Relaxed surfaces of AgPdMg3P3O12 (C2/c)

Miller indices refer to the conventional cell with roughly a = 11.7 Å, b = 12.4 Å, c = 6.5 Å, beta = 113.5°. A slab's termination, or an adsorbate's site, needn't be the most stable one. Unless it was free, the lattice is the bulk crystal's, which may come from another functional.

A (110) slab (4 Ag, 12 Mg, 48 O, 12 P and 4 Pd atoms), relaxed in r2SCAN+rVV10:
80
Lattice="6.4356 0 0 2.3814 8.2985 0 0 0 30.8309" pbc="T T F"
O 3.068 4.089 7.3
O 5.633 4.035 7.357
Ag 2.935 7.161 7.696
Mg 7.559 4.196 7.799
P 4.343 4.271 8.14
O 6.022 0.924 8.633
O 4.37 5.682 8.77
O 7.824 5.778 8.841
O 2.036 0.608 9.208
O 1.064 2.933 9.269
O 4.277 3.182 9.324
Mg 4.114 1.134 9.488
P 0.755 1.422 9.472
O 6.482 7.472 10.032
P 7.65 6.481 10.172
Mg 4.53 7.01 10.263
O 2.486 7.233 10.581
O 6.812 1.493 10.995
Pd 7.187 3.45 11.234
Pd 4.012 3.558 11.332
O 7.334 5.465 11.314
O 3.903 1.539 11.456
O 4.398 5.528 11.577
O 4.623 8.129 12.14
Mg 0.209 0.013 12.374
P 3.508 0.549 12.604
O 7.053 7.852 12.8
P 3.994 5.579 13.084
O 7.091 3.72 13.247
O 3.577 4.077 13.233
Mg 7.216 5.835 13.35
O 2.793 6.482 13.361
O 3.296 1.277 13.938
O 6.524 1.309 13.91
O 5.201 5.952 13.941
P 6.728 2.744 14.414
Mg 3.427 3.029 14.939
O 5.467 3.294 15.083
Ag 3.966 8.202 15.331
O 1.456 2.731 15.428
O 7.361 5.568 15.403
Ag 4.851 0.097 15.499
O 3.35 5.005 15.748
Mg 5.39 5.27 15.892
P 2.089 5.555 16.417
O 3.616 2.346 16.89
O 2.293 6.99 16.921
O 5.521 7.022 16.893
O 6.024 1.817 17.47
Mg 1.601 2.464 17.481
O 5.24 4.221 17.598
O 1.726 4.579 17.584
P 4.823 2.719 17.747
O 1.764 0.447 18.031
P 5.309 7.749 18.227
Mg 8.608 8.286 18.457
O 4.194 0.169 18.69
O 4.419 2.77 19.254
O 4.914 6.759 19.375
O 1.483 2.833 19.517
Pd 4.805 4.741 19.499
Pd 1.63 4.849 19.597
O 2.005 6.806 19.836
O 6.331 1.066 20.25
Mg 4.287 1.289 20.568
P 1.167 1.817 20.659
O 2.335 0.827 20.799
Mg 4.703 7.164 21.343
P 8.062 6.876 21.359
O 4.54 5.117 21.507
O 7.752 5.365 21.562
O 6.781 7.69 21.623
O 0.993 2.52 21.99
O 4.447 2.617 22.061
O 2.795 7.374 22.198
P 4.474 4.028 22.691
Mg 1.258 4.102 23.032
Ag 5.882 1.137 23.135
O 5.749 4.21 23.531
O 3.184 4.263 23.474

A (110) slab (4 Ag, 12 Mg, 48 O, 12 P and 4 Pd atoms), relaxed in r2SCAN+rVV10:
80
Lattice="6.4356 0 0 2.3814 8.2985 0 0 0 30.9312" pbc="T T F"
O 7.228 5.293 7.346
O 3.351 5.453 7.437
Ag 3.612 8.036 7.6
Mg 5.331 5.454 7.877
P 2.017 5.569 8.218
O 3.586 2.272 8.731
O 8.423 6.98 8.838
O 5.461 7.103 8.849
O 6.08 1.9 9.254
O 5.153 4.219 9.33
O 1.971 4.499 9.398
P 4.791 2.706 9.518
Mg 1.732 2.465 9.567
O 1.697 0.458 10.025
P 5.284 7.789 10.194
Mg 6.124 0.047 10.297
O 4.137 0.267 10.637
O 4.459 2.801 11.061
Pd 4.828 4.751 11.278
O 4.967 6.774 11.335
Pd 1.661 4.877 11.4
O 1.526 2.855 11.52
O 2.014 6.852 11.627
O 6.293 1.143 12.193
Mg 4.255 1.336 12.431
P 1.122 1.859 12.66
O 2.285 0.859 12.84
P 8.046 6.902 13.136
O 4.708 5.035 13.294
O 7.626 5.4 13.286
Mg 4.834 7.144 13.386
O 6.844 7.802 13.413
O 0.915 2.584 13.996
O 4.136 2.628 13.968
O 2.82 7.271 13.99
P 4.346 4.065 14.466
Mg 7.481 4.345 14.991
O 3.085 4.617 15.132
Ag 5.634 1.228 15.383
Ag 2.474 1.411 15.548
O 5.509 4.05 15.481
O 4.981 6.887 15.45
O 7.405 6.321 15.799
Mg 3.009 6.593 15.94
P 6.144 6.873 16.466
O 0.758 0.055 16.935
O 1.235 3.666 16.942
O 3.972 0.011 16.963
O 3.646 3.136 17.518
Mg 5.656 3.793 17.545
O 2.864 5.538 17.646
O 5.781 5.903 17.637
P 2.444 4.035 17.796
O 5.823 1.78 18.091
P 0.55 0.78 18.271
Mg 3.853 1.303 18.5
O 1.815 1.496 18.738
O 2.04 4.086 19.305
O 2.528 8.082 19.411
Pd 2.394 6.06 19.532
O 5.523 4.164 19.596
Pd 5.662 6.187 19.653
O 6.031 8.137 19.871
O 3.972 2.372 20.294
Mg 1.984 2.592 20.634
P 5.206 3.149 20.738
O 6.412 2.181 20.907
Mg 6.376 0.174 21.364
P 5.698 8.232 21.413
O 2.083 6.439 21.534
O 5.337 6.718 21.601
O 2.028 0.739 21.677
O 5.029 3.835 22.082
O 2.067 3.957 22.093
O 4.522 0.367 22.2
P 2.037 5.369 22.713
Mg 5.159 5.484 23.054
Ag 6.878 2.902 23.331
O 7.139 5.485 23.494
O 3.262 5.644 23.585

A (010) slab (4 Ag, 12 Mg, 48 O, 12 P and 4 Pd atoms), relaxed in r2SCAN+rVV10:
80
Lattice="6.4356 0 0 -1.6728 10.7625 0 0 0 27.8775" pbc="T T F"
O 2.07 5.336 7.147
O -0.525 5.427 7.147
Mg 3.99 5.381 7.804
P 0.773 5.381 7.926
O 4.875 1.919 8.583
O 3.105 8.844 8.583
O 2.307 1.916 8.666
O -0.762 8.847 8.666
Mg 0.36 2.298 8.952
O 0.647 4.213 8.986
O 0.898 6.55 8.986
Mg 1.185 8.464 8.952
O 3.68 4.006 9.242
O 4.3 6.757 9.242
P 3.614 2.415 9.296
P 4.367 8.348 9.296
Pd 0.773 5.381 10.635
Ag 1.609 0 10.743
Ag 4.827 0 10.751
O 3.618 1.943 10.778
Pd 3.99 5.381 10.757
O 4.363 8.819 10.778
O 0.166 1.941 10.851
O 1.379 8.822 10.851
O 0.705 4.047 12.187
O 0.84 6.716 12.187
P 0.344 2.527 12.259
P 1.201 8.235 12.259
O 3.592 4.272 12.397
O 4.388 6.491 12.397
Mg 3.492 2.288 12.754
Mg 4.489 8.474 12.754
O 1.516 1.744 12.889
O 0.029 9.018 12.889
O 5.518 2.381 13.107
O 2.463 8.381 13.107
P 3.99 5.381 13.429
O 3.62 0.387 13.602
O 4.36 10.375 13.602
Mg 0.773 5.381 13.81
Mg 1.609 0 14.068
O 5.197 4.994 14.275
O 2.784 5.769 14.275
P 4.827 0 14.449
O 3.299 3 14.771
O 4.681 7.763 14.771
O 0.865 3.637 14.989
O 0.68 7.125 14.989
Mg 5.325 3.093 15.124
Mg 2.655 7.669 15.124
O 5.225 1.11 15.481
O 2.756 9.653 15.481
P 2.038 2.854 15.618
P -0.493 7.908 15.618
O 1.676 1.334 15.69
O -0.131 9.428 15.69
O 2.215 3.441 17.027
O -0.67 7.322 17.027
Pd 4.827 0 17.12
O 5.199 3.438 17.1
Ag 0.773 5.381 17.134
Ag 3.99 5.381 17.127
O 2.782 7.324 17.1
Pd 1.609 0 17.242
O 5.136 1.376 18.636
P 5.203 2.967 18.582
P 2.778 7.796 18.582
O 2.844 9.387 18.636
O 1.735 1.169 18.892
Mg 2.021 3.083 18.925
Mg -0.476 7.679 18.925
O -0.19 9.594 18.892
O 0.074 3.465 19.212
O 1.471 7.297 19.212
O 3.942 3.462 19.295
O 4.039 7.3 19.295
P 1.609 0 19.952
Mg 4.827 0 20.074
O 0.312 0.046 20.731
O 1.233 10.717 20.731

A (10-1) slab (8 Ag, 24 Mg, 96 O, 24 P and 8 Pd atoms), relaxed in r2SCAN+rVV10 with the first 80 atoms held:
160
Lattice="10.8917 0 0 0 12.6346 0 0 0 28.3095" pbc="T T F"
O 10.569 2.737 11.43
O 5.123 3.58 11.43
O 3.5 6.335 11.369
O 8.946 12.617 11.369
Mg 8.64 1.988 11.537
Mg 3.195 4.329 11.537
O 2.486 2.292 11.571
O 7.932 4.025 11.571
P 2.995 7.759 11.65
P 8.441 11.193 11.65
O 6.722 1.701 11.997
O 1.276 4.617 11.997
O 1.542 7.77 12.229
O 6.987 11.182 12.229
O 7.437 8.397 12.445
O 1.991 10.555 12.445
Ag 0.247 0.112 12.565
Pd 5.693 0.069 12.565
P 5.693 2.732 12.565
P 0.247 3.585 12.565
Pd 0.247 6.248 12.565
Ag 5.693 6.205 12.565
Mg 0.247 9.398 12.565
Mg 5.693 9.554 12.565
O 3.949 8.397 12.685
O 9.395 10.555 12.685
O 9.844 7.77 12.901
O 4.399 11.182 12.901
O 4.664 1.701 13.133
O 10.11 4.617 13.133
P 8.39 7.759 13.48
P 2.945 11.193 13.48
Mg 2.745 1.988 13.593
O 8.9 2.292 13.559
O 3.454 4.025 13.559
Mg 8.191 4.329 13.593
O 0.817 2.737 13.7
O 6.263 3.58 13.7
O 7.886 6.335 13.761
O 2.44 12.617 13.761
O 9.44 0.018 14.549
O 3.994 6.3 14.549
O 5.617 9.054 14.61
O 0.172 9.897 14.61
Mg 3.689 8.306 14.717
Mg 9.135 10.646 14.717
P 8.936 1.442 14.829
P 3.49 4.876 14.829
O 8.426 8.61 14.75
O 2.981 10.342 14.75
O 1.77 8.018 15.177
O 7.216 10.934 15.177
O 7.482 1.453 15.408
O 2.036 4.865 15.408
O 2.485 2.079 15.625
O 7.931 4.238 15.625
Mg 6.187 3.08 15.745
Mg 0.741 3.237 15.745
Pd 0.741 6.386 15.745
Ag 6.187 6.429 15.745
P 0.741 9.05 15.745
P 6.187 9.902 15.745
Ag 0.741 12.523 15.745
Pd 6.187 12.566 15.745
O 9.889 2.079 15.865
O 4.443 4.238 15.865
O 4.893 1.453 16.081
O 10.339 4.865 16.081
O 10.604 8.018 16.313
O 5.158 10.934 16.313
P 3.439 1.442 16.66
P 8.885 4.876 16.66
O 3.948 8.61 16.739
O 9.394 10.342 16.739
Mg 8.685 8.306 16.772
Mg 3.24 10.646 16.772
O 2.934 0.018 16.94
O 8.38 6.3 16.94
O 6.757 9.054 16.879
O 1.311 9.897 16.879
O 8.061 2.396 7.138
O 2.615 3.921 7.138
O 8.501 0.121 8.243
O 3.055 6.196 8.243
O 4.57 8.869 8.193
O 10.015 10.083 8.193
P 7.996 1.589 8.359
P 2.55 4.729 8.359
Mg 2.808 8.014 8.506
O 0.819 8.172 8.549
O 6.265 10.78 8.549
Mg 8.254 10.938 8.506
O 6.48 1.506 8.933
O 1.034 4.811 8.933
P 10.647 9.135 9.185
P 5.201 9.817 9.185
Ag 10.637 0.155 9.345
O 1.36 1.97 9.321
O 6.806 4.348 9.321
Ag 5.191 6.163 9.345
Pd 10.702 6.402 9.257
Pd 5.256 12.55 9.257
Mg 5.214 3.033 9.436
Mg 10.66 3.284 9.436
O 8.903 2.161 9.523
O 3.457 4.156 9.523
O 3.888 1.414 9.681
O 9.334 4.904 9.681
O 9.588 8.067 9.67
O 4.143 10.885 9.67
P 2.425 1.431 10.281
P 7.871 4.886 10.281
O 2.947 8.636 10.393
O 5.855 9.07 10.369
O 0.41 9.882 10.369
O 8.393 10.316 10.393
Mg 7.785 8.283 10.529
Mg 2.339 10.669 10.529
O 7.446 6.343 10.611
O 2 12.609 10.611
O 9.88 0.026 17.699
O 4.435 6.291 17.699
Mg 9.541 1.966 17.781
Mg 4.096 4.351 17.781
O 3.487 2.319 17.917
O 0.579 2.753 17.941
O 6.025 3.565 17.941
O 8.933 3.999 17.917
P 4.009 7.749 18.029
P 9.455 11.203 18.029
O 7.737 1.749 18.639
O 2.292 4.568 18.639
O 2.546 7.731 18.628
O 7.992 11.221 18.628
O 8.423 8.478 18.786
O 2.977 10.474 18.786
Mg 1.22 9.35 18.873
Mg 6.666 9.601 18.873
Ag 6.689 6.472 18.964
O 5.074 8.287 18.989
O 10.52 10.665 18.989
Ag 1.243 12.48 18.964
Pd 6.624 0.084 19.052
P 6.679 2.818 19.124
P 1.233 3.5 19.124
Pd 1.178 6.233 19.052
O 10.846 7.824 19.376
O 5.4 11.128 19.376
Mg 3.626 1.697 19.804
O 5.615 1.855 19.761
O 0.169 4.463 19.761
Mg 9.072 4.621 19.804
P 9.33 7.906 19.95
P 3.884 11.046 19.95
O 1.865 2.552 20.116
O 7.31 3.766 20.116
O 8.825 6.438 20.067
O 3.379 12.514 20.067
O 9.265 8.714 21.172
O 3.819 10.238 21.172
